Relaxed structures: P-6m2 WC(11-20) on P4/nmm Ba2OTe(001)

7 cells of WC(11-20) on 4 of Ba2OTe(001), with [1-100] along [100]; the film is strained by +1.7% and +0.2% in the plane and −0.5% along its normal. The learned potential PET-MAD placed the film on the substrate, for up to three pairs of terminations. DFT then relaxed up to 6 Å on each side of the interface, with the rest of the substrate held and the rest of the film rigid, and the same atoms of each slab alone.

The interface (32 Ba, 56 C, 16 O, 16 Te and 56 W atoms), relaxed in r2SCAN+rVV10:
176
Lattice="5.0417 0 0 0 20.167 0 0 0 43.2" pbc="T T F"
Ba 0.003 2.524 7.142
Ba 0.003 7.565 7.142
Ba 0.003 12.607 7.142
Ba 0.003 17.649 7.142
Te 2.523 0.003 7.463
Te 2.523 5.045 7.463
Te 2.523 10.087 7.463
Te 2.523 15.128 7.463
O 0.005 2.526 9.522
O 0.005 7.567 9.522
O 0.005 12.609 9.522
O 0.005 17.651 9.522
Ba 5.036 0 10.428
Ba 2.514 2.521 10.423
Ba 5.036 5.042 10.428
Ba 2.514 7.563 10.423
Ba 5.036 10.083 10.428
Ba 2.514 12.605 10.423
Ba 5.036 15.125 10.428
Ba 2.514 17.646 10.423
O 2.521 0 11.304
O 2.521 5.042 11.304
O 2.521 10.084 11.304
O 2.521 15.125 11.304
Te 0 2.521 13.389
Te 0 7.563 13.389
Te 0 12.604 13.389
Te 0 17.646 13.389
Ba 2.521 0 13.743
Ba 2.521 5.042 13.743
Ba 2.521 10.084 13.743
Ba 2.521 15.125 13.743
Ba 0 2.521 17.057
Ba 0 7.563 17.057
Ba 0 12.604 17.057
Ba 0 17.646 17.057
Te 2.521 0 17.411
Te 2.521 5.042 17.411
Te 2.521 10.084 17.411
Te 2.521 15.125 17.411
O 0 2.521 19.496
O 0 7.563 19.496
O 0 12.604 19.496
O 0 17.646 19.496
Ba 5.027 -0.001 20.333
Ba 2.516 2.54 20.376
Ba 5.034 5.067 20.355
Ba 2.518 7.58 20.35
Ba 5.033 10.082 20.371
Ba 2.518 12.582 20.35
Ba 5.034 15.098 20.355
Ba 2.516 17.622 20.376
O 2.526 5.029 21.188
O 2.508 10.08 21.187
O 2.526 15.131 21.188
O 2.521 20.163 21.216
Te 0.036 7.613 23.263
Te 0.037 12.545 23.265
Te 0.066 2.652 23.543
Te 0.065 17.509 23.545
Ba 2.436 5.158 23.694
Ba 2.491 10.078 23.709
Ba 2.435 15.001 23.694
Ba 2.353 20.164 23.72
W 4.842 7.209 26.104
W 4.841 12.957 26.104
W 4.838 1.441 26.166
W 4.84 4.288 26.188
W 4.84 15.878 26.188
W 4.838 18.725 26.166
C 3.389 -0.001 26.287
C 3.312 2.893 26.261
C 3.403 5.774 26.276
C 3.351 8.654 26.25
W 4.837 10.083 26.259
C 3.351 11.511 26.25
C 3.403 14.391 26.276
C 3.312 17.273 26.262
C 0.7 -0.001 27.535
W 2.386 1.435 27.52
C 0.712 2.871 27.541
W 2.389 4.322 27.523
C 0.704 5.768 27.519
W 2.397 7.195 27.506
C 0.715 8.61 27.538
W 2.381 10.083 27.526
C 0.715 11.556 27.538
W 2.397 12.971 27.506
C 0.704 14.398 27.519
W 2.389 15.844 27.523
C 0.712 17.294 27.541
W 2.386 18.73 27.52
C 3.222 -0.001 28.997
W 4.904 1.439 29.003
C 3.222 2.881 28.995
W 4.906 4.322 28.996
C 3.223 5.766 28.991
W 4.908 7.198 28.993
C 3.224 8.634 28.992
W 4.905 10.083 28.996
C 3.224 11.531 28.993
W 4.907 12.967 28.993
C 3.223 14.4 28.991
W 4.906 15.844 28.996
C 3.222 17.285 28.995
W 4.904 18.726 29.003
C 0.703 -0.001 30.444
W 2.379 1.44 30.432
C 0.705 2.882 30.444
W 2.378 4.322 30.432
C 0.705 5.761 30.441
W 2.381 7.201 30.428
C 0.706 8.642 30.441
W 2.377 10.083 30.432
C 0.706 11.524 30.441
W 2.381 12.964 30.428
C 0.705 14.405 30.441
W 2.378 15.844 30.432
C 0.705 17.284 30.444
W 2.379 18.726 30.432
C 3.218 -0.001 31.883
W 4.901 1.44 31.888
C 3.218 2.88 31.883
W 4.901 4.321 31.888
C 3.218 5.761 31.883
W 4.901 7.202 31.888
C 3.218 8.642 31.883
W 4.901 10.083 31.888
C 3.218 11.523 31.883
W 4.901 12.964 31.888
C 3.218 14.404 31.883
W 4.901 15.845 31.888
C 3.218 17.285 31.883
W 4.901 18.726 31.888
W 2.391 1.439 33.322
C 0.7 2.878 33.323
W 2.391 4.32 33.322
C 0.7 5.759 33.323
W 2.391 7.201 33.322
C 0.7 8.64 33.323
W 2.391 10.082 33.322
C 0.7 11.521 33.323
W 2.391 12.963 33.322
C 0.7 14.402 33.323
W 2.391 15.844 33.322
C 0.7 17.283 33.323
W 2.391 18.725 33.322
C 0.7 20.164 33.323
W 4.907 1.44 34.821
C 3.24 2.878 34.786
W 4.907 4.321 34.821
C 3.24 5.759 34.786
W 4.907 7.202 34.821
C 3.24 8.64 34.786
W 4.907 10.083 34.821
C 3.24 11.521 34.786
W 4.907 12.964 34.821
C 3.24 14.402 34.786
W 4.907 15.845 34.821
C 3.24 17.283 34.786
W 4.907 18.726 34.821
C 3.24 20.164 34.786
W 2.278 1.438 36.094
C 0.832 2.877 36.078
W 2.278 4.319 36.094
C 0.832 5.758 36.078
W 2.278 7.199 36.094
C 0.832 8.639 36.078
W 2.278 10.081 36.094
C 0.832 11.52 36.078
W 2.278 12.961 36.094
C 0.832 14.401 36.078
W 2.278 15.842 36.094
C 0.832 17.282 36.078
W 2.278 18.724 36.094
C 0.832 20.163 36.078

The strained slab of P-6m2 WC(11-20) alone (56 C and 56 W atoms), relaxed in r2SCAN+rVV10:
112
Lattice="5.0417 0 0 0 20.167 0 0 0 23.04" pbc="T T F"
C 3.368 0.001 6.615
W 4.812 1.442 6.57
C 3.368 2.882 6.615
W 4.812 4.322 6.57
C 3.368 5.763 6.615
W 4.812 7.204 6.57
C 3.368 8.644 6.615
W 4.812 10.085 6.57
C 3.368 11.525 6.615
W 4.812 12.965 6.57
C 3.368 14.406 6.615
W 4.812 15.846 6.57
C 3.368 17.287 6.615
W 4.812 18.727 6.57
C 0.729 0.001 7.899
W 2.39 1.442 7.893
C 0.729 2.882 7.899
W 2.39 4.323 7.893
C 0.729 5.763 7.899
W 2.39 7.204 7.893
C 0.729 8.644 7.899
W 2.39 10.085 7.893
C 0.729 11.525 7.899
W 2.39 12.966 7.893
C 0.729 14.406 7.899
W 2.39 15.847 7.893
C 0.729 17.287 7.899
W 2.39 18.728 7.893
C 3.23 0.001 9.361
W 4.913 1.442 9.361
C 3.23 2.882 9.361
W 4.913 4.322 9.361
C 3.23 5.763 9.361
W 4.913 7.204 9.361
C 3.23 8.644 9.361
W 4.913 10.085 9.361
C 3.23 11.525 9.361
W 4.913 12.965 9.361
C 3.23 14.406 9.361
W 4.913 15.846 9.361
C 3.23 17.287 9.361
W 4.913 18.727 9.361
C 0.71 0.001 10.807
W 2.385 1.442 10.796
C 0.71 2.882 10.807
W 2.385 4.322 10.796
C 0.71 5.763 10.807
W 2.385 7.204 10.796
C 0.71 8.644 10.807
W 2.385 10.085 10.796
C 0.71 11.525 10.807
W 2.385 12.965 10.796
C 0.71 14.406 10.807
W 2.385 15.846 10.796
C 0.71 17.287 10.807
W 2.385 18.727 10.796
C 3.225 0.001 12.246
C 3.225 2.881 12.246
C 3.225 5.763 12.246
C 3.225 8.643 12.246
C 3.225 11.524 12.246
C 3.225 14.405 12.246
C 3.225 17.287 12.246
W 4.908 1.442 12.252
W 4.908 4.323 12.252
W 4.908 7.204 12.252
W 4.908 10.085 12.252
W 4.908 12.966 12.252
W 4.908 15.847 12.252
W 4.908 18.728 12.252
C 0.706 -0.001 13.686
W 2.398 1.441 13.685
C 0.706 2.88 13.686
W 2.398 4.322 13.685
C 0.706 5.761 13.686
W 2.398 7.203 13.685
C 0.706 8.642 13.686
W 2.398 10.084 13.685
C 0.706 11.523 13.686
W 2.398 12.965 13.685
C 0.706 14.404 13.686
W 2.398 15.846 13.685
C 0.706 17.285 13.686
W 2.398 18.727 13.685
C 3.247 -0.001 15.15
C 3.247 2.88 15.15
C 3.247 5.761 15.15
C 3.247 8.642 15.15
C 3.247 11.523 15.15
C 3.247 14.404 15.15
C 3.247 17.285 15.15
W 4.913 1.442 15.184
W 4.913 4.323 15.184
W 4.913 7.204 15.184
W 4.913 10.085 15.184
W 4.913 12.966 15.184
W 4.913 15.847 15.184
W 4.913 18.728 15.184
C 0.838 2.878 16.441
C 0.838 5.759 16.441
C 0.838 8.64 16.441
C 0.838 11.521 16.441
C 0.838 14.402 16.441
C 0.838 17.283 16.441
C 0.838 20.164 16.441
W 2.285 1.439 16.457
W 2.285 4.32 16.457
W 2.285 7.201 16.457
W 2.285 10.082 16.457
W 2.285 12.963 16.457
W 2.285 15.844 16.457
W 2.285 18.725 16.457
